Relaxed surfaces of AlZn2 (P-3m1)

Miller indices refer to the conventional cell with roughly a = 2.7 Å, c = 7.1 Å. A slab's termination, or an adsorbate's site, needn't be the most stable one. Unless it was free, the lattice is the bulk crystal's, which may come from another functional.

A (0001) slab (2 Al and 4 Zn atoms), relaxed in r2SCAN:
6
Lattice="2.798 0 0 -1.399 2.4231 0 0 0 24.9914" pbc="T T F"
Zn 1.399 0.808 6.944
Al 0 0 9.203
Zn 0 1.615 11.428
Zn 1.399 0.808 13.564
Al 0 0 15.788
Zn 0 1.615 18.047
